Relaxed surfaces of Rb2Mg2S3O12 (P213)

Miller indices refer to the conventional cell with roughly a = 10.0 Å. A slab's termination, or an adsorbate's site, needn't be the most stable one. Unless it was free, the lattice is the bulk crystal's, which may come from another functional.

A (211) slab (24 Mg, 144 O, 24 Rb and 36 S atoms), relaxed in r2SCAN with the first 116 atoms held:
228
Lattice="14.1598 0 0 0 17.3421 0 0 0 30.571" pbc="T T F"
O 0.636 1.509 12.406
Rb 7.08 7.489 12.502
O 11.744 9.524 12.508
O 9.567 14.119 12.546
O 2.062 16.928 12.507
O 10.121 7.146 12.804
O 5.253 12.615 12.769
O 4.182 14.79 12.783
O 8.771 16.398 12.797
O 3.085 10.617 12.894
O 11.009 11.805 12.894
O 12.471 3.228 13.014
S 5.433 14.059 13.022
O 5.956 17.324 13.124
S 2.169 9.491 13.171
S 1.371 0.618 13.314
O 1.053 4.267 13.381
S 5.187 4.736 13.483
S 11.363 10.516 13.534
S 9.469 15.272 13.451
O 10.217 2.658 13.593
Rb 13.514 7.489 13.62
O 4.107 3.744 13.665
O 2.904 8.338 13.708
O 1.673 14.219 13.747
O 5.752 9.944 13.793
Rb 8.036 11.952 13.799
O 11.947 1.054 13.948
Mg 8.291 3.385 13.947
O 8.947 5.366 13.876
O 10.811 15.725 13.869
S 11.639 2.497 13.978
O 2.404 1.366 14.059
O 6.438 4.267 14.093
O 4.809 6.025 14.109
S 9.992 6.399 14.071
O 1.136 9.944 14.124
Mg 12.74 16.477 14.067
O 7.491 1.509 14.219
O 10.209 10.048 14.313
O 13.491 14.562 14.289
O 0.455 17.324 14.283
S 6.337 0.618 14.401
O 11.289 5.762 14.379
O 12.524 10.759 14.412
O 5.811 14.219 14.446
O 8.739 14.855 14.671
S 1.15 4.736 14.769
O 1.881 6.025 14.783
S 0.628 14.059 14.786
O 5.176 1.366 14.923
O 0.499 12.615 15.068
O 9.573 7.29 15.161
O 7.483 9.074 15.187
S 6.061 9.491 15.164
Mg 3.54 2.596 15.291
O 13.969 4.979 15.336
Mg 3.54 7.188 15.291
Rb 3.54 12.216 15.291
Rb 3.54 16.171 15.291
O 11.856 3 15.35
O 6.69 16.928 15.404
O 5.229 8.338 15.532
O 1.848 3.744 15.613
Mg 0 10.696 15.695
Rb 11.265 13.27 15.664
Rb 9.664 0.39 15.843
Mg 7.08 14.946 15.937
O 8.558 3.294 16.016
Mg 9.409 9.165 15.99
O 1.047 14.79 15.989
Mg 12.04 4.915 16.111
O 5.844 10.617 16.096
O 12.447 16.54 16.125
Rb 7.08 6.171 16.231
O 13.593 8.781 16.235
O 7.716 13.07 16.493
Rb 0 1.709 16.59
O 4.664 3.744 16.595
O 2.487 8.338 16.633
O 9.142 11.147 16.594
O 3.041 1.366 16.892
O 12.333 6.834 16.857
O 11.262 9.009 16.871
O 1.691 10.617 16.884
O 10.165 4.836 16.981
O 3.929 6.025 16.982
S 12.513 8.278 17.109
O 5.391 14.79 17.101
O 13.035 11.543 17.212
S 9.249 3.71 17.259
S 8.451 12.18 17.401
S 2.39 9.491 17.538
O 8.133 15.828 17.469
S 4.283 4.736 17.621
S 12.266 16.297 17.57
Rb 6.434 1.709 17.708
O 3.137 14.219 17.68
O 9.984 2.557 17.796
O 8.752 8.438 17.835
O 11.187 15.305 17.753
O 12.832 4.163 17.881
Rb 0.956 6.171 17.887
O 3.731 9.944 17.956
O 4.867 12.615 18.036
Mg 1.211 14.946 18.034
O 1.867 16.928 17.963
O 9.483 12.927 18.146
S 4.559 14.059 18.066
O 11.889 0.244 18.196
S 2.912 0.618 18.158
O 8.216 4.163 18.212
Mg 5.66 10.696 18.155
O 13.518 15.828 18.18
O 0.411 13.07 18.306
O 7.535 11.543 18.37
O 12.612 10.827 7.931
Rb 5.748 11.794 8.12
O 4.458 16.132 8.12
O 2.007 4.137 8.155
Rb 1.796 16.914 8.202
Rb 14.155 13.115 8.383
O 2.85 12.668 8.6
O 5.111 8.848 8.737
O 2.391 1.943 9.159
O 12.776 5.565 9.202
O 8.008 10.428 9.183
S 2.267 3.393 9.349
S 12.328 10.495 9.311
O 11.168 9.598 9.46
O 5.178 14.257 9.512
S 4.688 15.62 9.465
O 2.982 8.114 9.662
O 12.885 15.947 9.666
O 8.942 2.646 9.835
S 4.469 8.134 9.808
O 4.931 6.691 9.855
O 1.748 10.992 9.906
S 2.803 12.053 9.92
O 6.58 3.223 10.047
O 3.565 3.864 10.004
Mg 1.185 9.033 10.007
O 13.505 9.873 9.975
Mg 5.246 4.741 10.105
O 0.251 7.161 10.119
O 12.046 11.774 10.072
O 3.375 15.774 10.221
O 5.67 16.531 10.175
O 4.1 11.439 10.273
O 1.231 3.646 10.403
S 13.221 6.309 10.351
S 8.237 10.562 10.596
S 7.764 2.586 10.702
Rb 10.637 0.48 10.936
O 12.103 7.164 10.877
O 9.07 11.761 10.906
O 7.465 1.176 11.043
Rb 10.56 4.643 11.049
O 2.405 13.026 10.97
S 13.118 15.357 10.986
Mg 10.758 8.572 11.094
O 0.339 14.817 11.072
O 4.795 8.705 11.158
O 8.92 9.344 11.181
Mg 10.733 12.797 11.216
O 12.164 14.231 11.213
Rb 4.14 1.316 11.264
O 6.973 10.71 11.366
O 13.535 5.38 11.499
Rb 2.468 6.095 11.616
Mg 6.944 16.517 11.642
Mg 2.386 14.931 11.755
Mg 0.07 3.446 11.93
O 8.05 3.361 11.944
Mg 4.987 10.677 11.887
O 1.434 9.031 11.98
O 12.894 16.383 12.037
O 5.398 4.998 12.052
Rb 0.031 11.961 12.061
O 6.538 14.596 12.207
O 3.125 4.284 18.385
O 4.215 17.316 18.408
O 5.426 5.008 18.512
S 13.435 12.167 18.498
O 12.826 8.456 18.559
O 6.523 8.911 18.779
O 1.712 9.053 18.784
O 9.046 0.204 18.907
S 8.293 16.24 18.887
S 7.85 8.271 19.017
Mg 10.657 1.377 19.096
O 12.242 12.884 19.062
Mg 10.597 14.107 19.086
O 2.503 1.528 19.248
O 7.59 6.795 19.212
S 13.043 3.723 19.299
Rb 10.568 10.401 19.263
O 0.298 3.259 19.426
Rb 10.765 6.456 19.427
O 4.785 14.57 19.428
Mg 7.008 4.88 19.549
O 13.789 11.096 19.491
O 7 16.439 19.529
O 12.179 2.526 19.608
Mg 0.068 9.099 19.731
O 9.107 15.263 19.665
Rb 4.177 7.376 19.87
Mg 2.353 3.582 20.032
Rb 2.574 12.282 20.113
O 1.581 14.969 20.056
Mg 4.957 16.599 20.095
O 12.725 4.796 20.212
O 8.512 8.787 20.203
Rb 0.205 0.372 20.464
O 5.413 1.278 20.516
O 1.853 5.581 20.509
O 6.501 3.415 20.632
O 0.22 7.396 20.602
O 4.101 3.294 20.92
O 3.294 16.361 21.096
S 5.373 2.575 21.245
S 1.254 6.631 21.447
S 2.229 15.341 21.382
O 2.312 7.602 21.759
O 2.815 14.139 21.965
O 1.208 15.956 22.22
O 0.617 6.016 22.57
O 5.576 2.443 22.653

A (211) slab (40 Mg, 240 O, 40 Rb and 60 S atoms), relaxed in r2SCAN with the first 117 atoms held:
380
Lattice="14.1598 0 0 0 17.3421 0 0 0 38.7462" pbc="T T F"
O 7.716 13.07 16.493
Rb 0 1.709 16.59
O 4.664 3.744 16.595
O 2.487 8.338 16.633
O 9.142 11.147 16.594
O 3.041 1.366 16.892
O 12.333 6.834 16.857
O 11.262 9.009 16.871
O 1.691 10.617 16.884
O 10.165 4.836 16.981
O 3.929 6.025 16.982
S 12.513 8.278 17.109
O 5.391 14.79 17.101
O 13.035 11.543 17.212
S 9.249 3.71 17.259
S 8.451 12.18 17.401
S 2.39 9.491 17.538
O 8.133 15.828 17.469
S 4.283 4.736 17.621
S 12.266 16.297 17.57
Rb 6.434 1.709 17.708
O 3.137 14.219 17.68
O 9.984 2.557 17.796
O 8.752 8.438 17.835
O 11.187 15.305 17.753
O 12.832 4.163 17.881
Rb 0.956 6.171 17.887
O 3.731 9.944 17.956
O 4.867 12.615 18.036
Mg 1.211 14.946 18.034
O 1.867 16.928 17.963
O 9.483 12.927 18.146
S 4.559 14.059 18.066
O 11.889 0.244 18.196
S 2.912 0.618 18.158
O 8.216 4.163 18.212
Mg 5.66 10.696 18.155
O 13.518 15.828 18.18
O 0.411 13.07 18.306
O 3.129 4.267 18.4
O 6.411 8.781 18.376
O 7.535 11.543 18.37
O 5.444 4.979 18.5
O 12.89 8.438 18.533
S 13.417 12.18 18.489
O 4.209 17.324 18.467
O 1.659 9.074 18.758
O 8.961 0.244 18.871
S 7.708 8.278 18.874
S 8.23 16.297 18.857
O 12.255 12.927 19.011
O 2.493 1.509 19.249
O 7.579 6.834 19.156
O 0.403 3.294 19.274
S 13.141 3.71 19.252
Mg 10.62 1.407 19.379
Rb 10.62 6.435 19.379
Rb 10.62 10.391 19.379
Mg 10.62 14.158 19.379
O 4.776 14.562 19.438
O 6.889 16.54 19.424
O 13.77 11.147 19.491
O 12.309 2.557 19.62
O 8.928 15.305 19.7
Mg 7.08 4.915 19.783
Rb 4.185 7.489 19.751
Rb 2.584 11.952 19.931
Mg 0 9.165 20.024
Mg 2.329 3.385 20.078
O 8.127 9.009 20.077
O 1.478 14.855 20.104
O 12.924 4.836 20.183
O 5.367 10.759 20.213
Mg 4.96 16.477 20.199
Rb 0 0.39 20.319
O 6.513 3 20.323
O 0.636 7.29 20.581
O 9.567 2.557 20.721
O 2.062 5.366 20.682
Rb 7.08 13.27 20.677
O 11.744 15.305 20.683
O 5.253 1.054 20.944
O 4.182 3.228 20.958
O 8.771 4.836 20.972
O 10.121 12.927 20.979
O 11.009 0.244 21.069
O 3.085 16.398 21.069
S 5.433 2.497 21.197
O 12.471 9.009 21.189
O 5.956 5.762 21.299
S 2.169 15.272 21.347
S 1.371 6.399 21.489
S 9.469 3.71 21.626
O 1.053 10.048 21.556
S 5.187 10.516 21.658
S 11.363 16.297 21.709
O 10.217 8.438 21.768
O 4.107 9.524 21.841
Rb 13.514 13.27 21.795
O 1.673 2.658 21.923
O 2.904 14.119 21.883
Rb 8.036 0.39 21.974
O 10.811 4.163 22.044
O 5.752 15.725 21.968
O 11.947 6.834 22.123
Mg 8.291 9.165 22.122
O 8.947 11.147 22.051
Mg 12.74 4.915 22.243
O 2.404 7.146 22.234
S 11.639 8.278 22.153
S 9.992 12.18 22.246
O 6.438 10.048 22.268
O 4.809 11.805 22.284
O 1.136 15.725 22.299
O 7.491 7.29 22.394
O 13.491 3 22.464
O 0.455 5.762 22.458
O 12.644 10.78 7.992
Rb 5.749 11.834 8.103
O 4.41 16.161 8.137
O 2.047 4.176 8.165
Rb 1.725 16.953 8.253
Rb 14.157 13.082 8.37
O 2.826 12.62 8.615
O 5.072 8.836 8.732
O 2.336 1.988 9.211
O 8.058 10.585 9.189
O 12.759 5.521 9.321
S 2.25 3.444 9.378
S 12.357 10.461 9.374
O 11.197 9.569 9.529
O 5.147 14.276 9.509
S 4.64 15.634 9.475
O 12.961 15.875 9.572
O 2.957 8.062 9.668
S 4.44 8.123 9.809
O 8.873 2.566 9.853
O 4.943 6.697 9.888
S 2.819 12.013 9.939
O 6.546 3.273 10.002
O 13.533 9.847 10.047
O 1.794 10.926 9.961
O 3.544 3.886 10.062
O 0.259 7.14 10.134
Mg 1.19 8.99 10.076
O 12.079 11.747 10.124
Mg 5.225 4.76 10.166
O 3.323 15.762 10.227
O 5.604 16.546 10.206
O 4.143 11.441 10.267
O 1.196 3.747 10.399
S 13.233 6.307 10.432
S 8.274 10.52 10.61
S 7.684 2.605 10.704
Rb 10.684 0.487 10.81
S 13.16 15.327 10.916
Rb 10.496 4.657 10.973
O 12.131 7.181 10.953
O 8.886 9.216 11.048
O 2.423 12.982 10.993
O 0.375 14.781 11.041
O 7.292 1.236 11.102
O 9.17 11.618 11.083
Mg 10.766 8.569 11.184
O 4.745 8.722 11.151
O 12.197 14.225 11.173
Rb 4.104 1.346 11.27
Mg 10.8 12.75 11.303
O 6.999 10.636 11.376
O 13.577 5.425 11.605
Rb 2.472 6.089 11.704
Mg 2.365 14.886 11.74
Mg 6.865 16.587 11.679
O 7.987 3.42 11.913
Mg 4.994 10.65 11.88
O 12.937 16.397 11.925
Mg 0.079 3.5 11.958
O 5.435 4.996 12.123
O 1.407 8.933 12.079
Rb 0.062 11.916 12.097
O 6.52 14.626 12.235
O 0.738 1.585 12.334
Rb 6.983 7.595 12.34
O 9.607 14.086 12.404
O 11.765 9.628 12.549
O 8.77 16.352 12.488
O 2.021 16.887 12.529
O 12.365 3.035 12.671
O 10.008 7.179 12.734
O 5.302 12.587 12.738
O 3.083 10.547 12.82
O 4.148 14.718 12.786
S 5.427 14.029 13.009
O 11.22 11.926 13.09
S 2.201 9.443 13.22
O 5.833 17.328 13.243
S 1.367 0.64 13.263
S 9.444 15.269 13.256
O 10.16 2.683 13.529
O 1.056 4.245 13.504
S 5.187 4.716 13.55
Rb 13.496 7.522 13.606
S 11.411 10.56 13.63
O 4.086 3.744 13.668
Rb 7.982 11.993 13.699
O 1.641 14.204 13.741
O 10.753 15.761 13.738
S 11.593 2.459 13.796
O 2.975 8.325 13.767
O 5.679 9.926 13.828
O 11.824 1.007 13.875
Mg 8.248 3.401 13.893
O 8.893 5.403 13.888
Mg 12.736 16.484 13.929
S 9.944 6.439 14.008
O 2.408 1.334 14.069
O 0.368 0.09 14.219
O 7.476 1.494 14.215
O 6.405 4.213 14.199
O 4.825 6.003 14.187
O 1.23 9.954 14.214
O 11.253 5.801 14.292
O 10.172 10.129 14.294
O 13.465 14.592 14.286
S 6.31 0.64 14.474
O 5.746 14.162 14.473
O 8.654 14.91 14.464
O 12.522 10.627 14.582
S 0.6 14.069 14.775
S 1.165 4.754 14.87
O 1.897 6.034 14.86
O 5.204 1.409 15.068
O 11.975 3.068 15.093
O 9.588 7.335 15.124
Rb 3.541 12.188 15.137
O 0.434 12.631 15.083
Mg 3.519 2.584 15.247
O 7.477 9.092 15.174
S 6.047 9.493 15.18
Rb 3.506 16.148 15.169
Mg 3.573 7.188 15.291
O 13.985 5.018 15.436
O 6.705 16.946 15.466
O 5.248 8.333 15.609
Rb 11.253 13.343 15.616
Rb 9.654 0.367 15.739
O 1.857 3.764 15.724
Mg 0.038 10.697 15.686
Mg 7.046 14.931 15.84
Mg 9.397 9.186 15.932
O 8.563 3.289 16.022
Mg 12.017 4.939 15.996
O 1.023 14.797 15.989
O 5.85 10.622 16.121
O 12.436 16.538 16.129
Rb 7.098 6.186 16.162
O 13.615 8.772 16.27
O 10.209 15.837 22.499
O 5.815 2.655 22.631
S 6.34 6.39 22.574
O 11.287 11.554 22.592
O 12.517 16.532 22.615
O 8.753 3.299 22.867
S 1.147 10.534 22.93
O 1.837 11.846 22.945
S 0.631 2.495 22.965
O 5.186 7.125 23.128
O 0.48 1.045 23.241
O 9.556 13.057 23.348
O 7.468 14.802 23.328
S 6.066 15.272 23.32
Rb 3.546 0.724 23.409
Mg 3.528 8.364 23.4
Mg 3.524 12.987 23.393
Rb 3.54 4.6 23.458
O 11.841 8.77 23.539
O 13.962 10.757 23.518
Rb 11.284 1.631 23.64
O 6.722 5.361 23.584
O 1.869 9.568 23.78
O 5.203 14.167 23.757
Rb 9.627 6.113 23.875
Mg 0.008 16.508 23.875
Mg 7.093 3.395 24.121
Mg 9.34 14.899 24.099
O 1.052 3.18 24.198
O 5.923 16.427 24.243
O 12.657 5.068 24.311
O 8.422 9.294 24.251
Mg 12.081 10.656 24.283
Rb 7.02 11.981 24.297
O 13.504 14.615 24.562
O 7.796 1.523 24.722
Rb 0.082 7.534 24.688
O 4.646 9.552 24.693
O 2.556 14.197 24.813
O 9.056 16.825 24.755
O 3 7.22 25.017
O 3.867 11.839 25.042
O 12.27 12.627 25.127
O 11.119 14.772 25.062
O 1.723 16.449 25.103
O 10.229 10.618 25.219
O 5.467 3.116 25.294
S 12.377 14.078 25.344
S 9.231 9.571 25.442
O 13.037 0.031 25.567
S 8.454 0.545 25.582
O 11.287 3.698 25.701
S 12.406 4.679 25.694
S 4.177 10.544 25.666
S 2.474 15.34 25.718
O 8.215 4.343 25.785
O 3.212 2.613 25.894
Rb 6.401 7.448 25.94
O 9.861 8.308 25.868
O 12.887 9.708 26.043
Rb 0.886 11.976 26.008
O 8.421 13.986 25.985
O 1.805 5.436 26.061
O 3.806 15.803 26.156
Mg 5.712 16.548 26.199
O 9.588 1.18 26.312
S 4.631 2.498 26.335
Mg 1.351 3.4 26.326
S 2.862 6.458 26.272
O 4.915 1.04 26.447
O 13.557 4.122 26.389
O 11.983 5.894 26.438
O 2.998 10.076 26.393
O 4.151 5.776 26.529
O 8.334 10.033 26.536
O 5.29 10.801 26.613
O 7.552 17.307 26.584
O 0.401 1.484 26.783
O 12.643 14.29 26.804
S 13.402 0.606 26.88
O 1.777 14.891 26.962
Mg 10.63 2.556 27.117
O 6.383 14.785 27.06
S 8.384 4.718 27.205
Mg 10.714 7.16 27.151
S 7.647 14.018 27.247
O 9.108 6.031 27.255
O 12.211 1.332 27.429
O 2.461 7.35 27.369
S 13.029 9.435 27.504
O 4.844 3.13 27.633
O 7.249 12.604 27.589
Rb 10.536 16.181 27.619
O 0.273 8.993 27.743
Mg 6.875 10.673 27.667
Rb 10.602 12.229 27.715
Mg 0.054 14.874 27.831
O 13.702 16.832 27.842
O 9.239 3.712 27.9
O 7.095 4.872 27.871
O 12.148 8.266 27.869
Mg 2.308 9.411 28.131
Rb 4.174 13.19 28.098
O 1.728 3.5 28.278
Mg 4.984 5.132 28.274
O 12.663 10.591 28.285
O 8.459 14.538 28.337
Rb 2.61 0.675 28.472
O 5.367 7.107 28.613
O 1.866 11.384 28.59
Rb 0.171 6.145 28.716
O 0.206 13.159 28.676
O 6.438 9.232 28.797
O 4.039 9.109 29.018
O 3.4 4.888 29.367
S 5.301 8.392 29.371
S 1.213 12.39 29.544
S 2.347 3.852 29.625
O 2.24 13.359 29.939
O 2.937 2.647 30.191
O 1.304 4.439 30.453
O 0.538 11.718 30.611
O 5.462 8.225 30.778

A (111) slab (16 Mg, 96 O, 16 Rb and 24 S atoms), relaxed in r2SCAN with the first 57 atoms held:
152
Lattice="14.1598 0 0 7.0799 12.2627 0 0 0 28.1199" pbc="T T F"
Mg 10.62 0.645 11.749
Mg 2.329 2.743 11.749
Mg 8.291 8.874 11.749
O 6.513 2.462 12.108
O 8.771 4.409 12.108
O 5.956 5.392 12.108
S 15.531 6.055 12.075
S 11.639 8.048 12.075
S 15.31 10.422 12.075
O 11.947 6.677 12.528
O 16.563 7.008 12.528
O 13.969 10.84 12.528
O 9.567 2.177 12.631
O 4.182 2.889 12.631
O 7.491 7.196 12.631
Rb 0 0 12.974
S 5.433 2.279 13.1
S 9.469 3.566 13.1
S 6.337 6.418 13.1
O 14.615 5.778 13.201
O 11.856 8.98 13.201
O 16.008 9.768 13.201
O 5.253 0.834 13.343
O 10.811 4.132 13.343
Mg 12.74 4.908 13.28
O 5.176 7.296 13.343
Mg 17.7 8.579 13.28
Mg 12.04 11.039 13.28
O 11.009 0.112 13.731
O 1.673 2.672 13.731
O 8.558 9.478 13.731
O 13.491 3.176 14.127
O 18.824 10.096 14.127
O 10.165 11.254 14.127
O 5.811 2.905 14.389
O 8.739 3.58 14.389
O 6.69 5.778 14.389
Rb 8.036 0.552 14.535
Rb 3.54 5.028 14.535
Rb 9.664 6.683 14.535
S 14.788 2.867 14.764
Rb 14.16 8.175 14.8
S 9.249 10.285 14.764
S 18.443 11.373 14.764
O 12.447 5.653 15.199
O 17.2 7.952 15.199
O 12.832 10.92 15.199
O 14.659 1.6 15.511
O 8.216 11.03 15.511
O 19.604 11.895 15.511
Mg 7.08 4.088 15.552
O 15.207 3.958 15.654
O 9.984 9.377 15.654
O 17.289 11.19 15.654
Rb 3.54 1.298 15.854
Rb 11.265 2.416 15.854
Rb 6.434 8.548 15.854
O 9.601 2.488 7.901
O 4.434 2.704 7.901
O 7.204 7.071 7.901
O 8.166 0.611 8.5
O 3.526 4.885 8.5
O 9.547 6.766 8.5
Rb 15.086 4.324 8.77
Rb 10.362 9.299 8.77
Rb 17.032 10.903 8.77
S 8.975 1.754 8.985
S 4.111 3.613 8.985
S 8.153 6.895 8.985
Rb 0 0 9.167
O 12.862 2.711 9.456
O 19.541 9.783 9.456
O 10.076 12.031 9.456
Rb 5.734 0.94 9.726
Rb 10.479 4.496 9.726
Rb 5.027 6.827 9.726
O 8.113 2.65 9.807
O 5.318 3.912 9.807
O 7.809 5.701 9.807
O 10.059 1.199 9.877
O 3.089 2.952 9.877
O 8.092 8.112 9.877
Mg 14.16 8.175 10.432
O 14.812 6.531 10.849
O 12.41 8.433 10.849
O 15.258 9.562 10.849
S 13.161 2.761 10.894
Mg 7.08 4.088 10.86
S 19.348 10.017 10.894
S 9.97 11.747 10.894
O 14.581 2.341 11.071
O 8.897 10.727 11.071
O 19.001 11.457 11.071
O 12.993 4.16 11.372
O 18.22 9.172 11.372
O 11.266 11.193 11.372
O 2.526 0.679 11.664
O 12.308 1.848 11.664
O 16.19 4.817 11.662
O 10.237 8.096 11.662
O 6.405 9.735 11.664
O 16.053 11.612 11.662
S 12.274 5.938 16.636
S 17.04 7.66 16.636
S 13.165 10.927 16.636
O 7.585 2.455 16.789
O 5.414 4.466 16.789
O 8.241 5.341 16.789
O 15.978 6.638 16.819
O 11.919 7.37 16.819
O 14.582 10.518 16.819
Mg 0 0 17.138
O 5.889 0.043 17.112
O 11.178 5.078 17.112
O 4.173 7.142 17.112
O 8.949 0.6 17.433
O 3.125 4.213 17.433
Mg 15.324 4.683 17.435
O 13.518 5.71 17.384
O 9.166 7.45 17.433
Mg 10.553 8.913 17.435
O 16.615 8.852 17.384
O 12.346 9.964 17.384
Mg 16.602 10.93 17.435
S 8.293 1.83 17.922
S 4.518 4.166 17.922
S 8.429 6.267 17.922
O 1.867 0.019 17.955
O 13.209 1.607 17.955
O 6.163 10.636 17.955
O 9.342 2.729 18.422
O 4.772 2.808 18.422
O 7.126 6.726 18.422
O 14.593 3.449 18.7
O 9.851 10.163 18.7
O 18.036 10.913 18.7
Mg 5.447 1.05 18.773
Mg 10.527 4.192 18.773
Mg 5.266 7.021 18.773
Rb 14.16 8.175 18.818
O 7.359 1.505 19.022
O 4.704 5.137 19.022
O 9.176 5.621 19.022
S 13.446 2.565 19.092
O 12.224 3.453 19.14
O 19.218 8.86 19.14
S 19.376 10.362 19.092
S 9.658 11.599 19.092
O 11.038 12.213 19.14
O 13.676 1.929 20.342
O 19.811 10.88 20.342
O 8.992 11.717 20.342

A (111) slab (16 Mg, 96 O, 16 Rb and 24 S atoms), relaxed in r2SCAN with the first 54 atoms held:
152
Lattice="14.1598 0 0 7.0799 12.2627 0 0 0 28.5305" pbc="T T F"
O 6.513 2.462 12.108
O 8.771 4.409 12.108
O 5.956 5.392 12.108
S 15.531 6.055 12.075
S 11.639 8.048 12.075
S 15.31 10.422 12.075
O 11.947 6.677 12.528
O 16.563 7.008 12.528
O 13.969 10.84 12.528
O 9.567 2.177 12.631
O 4.182 2.889 12.631
O 7.491 7.196 12.631
Rb 0 0 12.974
S 5.433 2.279 13.1
S 9.469 3.566 13.1
S 6.337 6.418 13.1
O 14.615 5.778 13.201
O 11.856 8.98 13.201
O 16.008 9.768 13.201
O 5.253 0.834 13.343
O 10.811 4.132 13.343
Mg 12.74 4.908 13.28
O 5.176 7.296 13.343
Mg 17.7 8.579 13.28
Mg 12.04 11.039 13.28
O 11.009 0.112 13.731
O 1.673 2.672 13.731
O 8.558 9.478 13.731
O 13.491 3.176 14.127
O 18.824 10.096 14.127
O 10.165 11.254 14.127
O 5.811 2.905 14.389
O 8.739 3.58 14.389
O 6.69 5.778 14.389
Rb 8.036 0.552 14.535
Rb 3.54 5.028 14.535
Rb 9.664 6.683 14.535
S 14.788 2.867 14.764
Rb 14.16 8.175 14.8
S 9.249 10.285 14.764
S 18.443 11.373 14.764
O 12.447 5.653 15.199
O 17.2 7.952 15.199
O 12.832 10.92 15.199
O 14.659 1.6 15.511
O 8.216 11.03 15.511
O 19.604 11.895 15.511
Mg 7.08 4.088 15.552
O 15.207 3.958 15.654
O 9.984 9.377 15.654
O 17.289 11.19 15.654
Rb 3.54 1.298 15.854
Rb 11.265 2.416 15.854
Rb 6.434 8.548 15.854
O 9.621 2.418 7.875
O 4.364 2.721 7.875
O 7.255 7.123 7.875
Rb 11.484 0.036 8.219
Rb 1.369 2.299 8.219
Rb 8.386 9.928 8.219
O 8.33 0.493 8.599
O 3.342 4.803 8.599
O 9.568 6.967 8.599
S 8.971 1.749 9.003
S 4.109 3.619 9.003
S 8.16 6.894 9.003
O 12.886 2.683 9.435
O 19.553 9.818 9.435
O 10.041 12.025 9.435
Rb 5.747 0.822 9.599
Rb 10.574 4.566 9.599
Rb 4.918 6.875 9.599
O 7.994 2.647 9.674
O 5.375 4.016 9.674
O 7.87 5.6 9.674
O 10.059 1.441 9.996
O 3.299 2.831 9.996
O 7.882 7.99 9.996
Mg 14.16 8.175 10.298
Mg 7.08 4.088 10.782
S 13.189 2.753 10.874
O 14.803 6.555 10.888
O 12.434 8.428 10.888
O 15.241 9.543 10.888
S 19.341 10.046 10.874
S 9.949 11.727 10.874
O 14.614 2.377 11.062
O 8.911 10.681 11.062
O 18.954 11.468 11.062
O 12.958 4.135 11.375
O 18.26 9.155 11.375
O 11.261 11.236 11.375
O 2.476 0.654 11.654
Mg 10.619 0.668 11.714
O 12.355 1.817 11.654
Mg 2.349 2.732 11.714
O 16.207 4.813 11.708
O 10.225 8.083 11.708
Mg 8.272 8.862 11.714
O 6.408 9.791 11.654
O 16.048 11.629 11.708
S 12.262 5.935 16.622
S 17.049 7.651 16.622
S 13.169 10.939 16.622
O 16.007 6.612 16.836
O 11.882 7.357 16.836
O 14.59 10.557 16.836
O 7.608 2.471 16.922
O 5.416 4.438 16.922
O 8.216 5.354 16.922
Mg 0 0 16.997
O 5.884 0.063 17.096
O 11.163 5.064 17.096
O 4.193 7.136 17.096
Mg 15.298 4.682 17.415
O 13.494 5.709 17.398
O 16.628 8.832 17.398
Mg 10.565 8.936 17.415
O 12.357 9.984 17.398
Mg 16.616 10.908 17.415
O 8.987 0.625 17.612
O 3.127 4.168 17.612
O 9.125 7.47 17.612
O 1.834 0.009 17.971
O 13.235 1.584 17.971
O 6.171 10.67 17.971
S 8.275 1.822 18.059
S 4.521 4.185 18.059
S 8.444 6.255 18.059
Mg 5.38 1.01 18.719
O 9.231 2.766 18.688
O 4.859 2.886 18.688
O 14.598 3.449 18.707
Mg 10.595 4.155 18.719
O 7.149 6.612 18.688
Mg 5.264 7.098 18.719
Rb 14.16 8.175 18.723
O 9.848 10.158 18.707
O 18.033 10.918 18.707
O 7.282 1.475 19.124
S 13.479 2.532 19.101
O 4.717 5.219 19.124
O 9.241 5.569 19.124
S 19.387 10.407 19.101
S 9.613 11.586 19.101
O 12.236 3.401 19.183
O 19.257 8.896 19.183
O 10.987 12.229 19.183
O 13.735 1.909 20.355
O 19.799 10.941 20.355
O 8.945 11.676 20.355
Rb 7.08 4.088 20.461
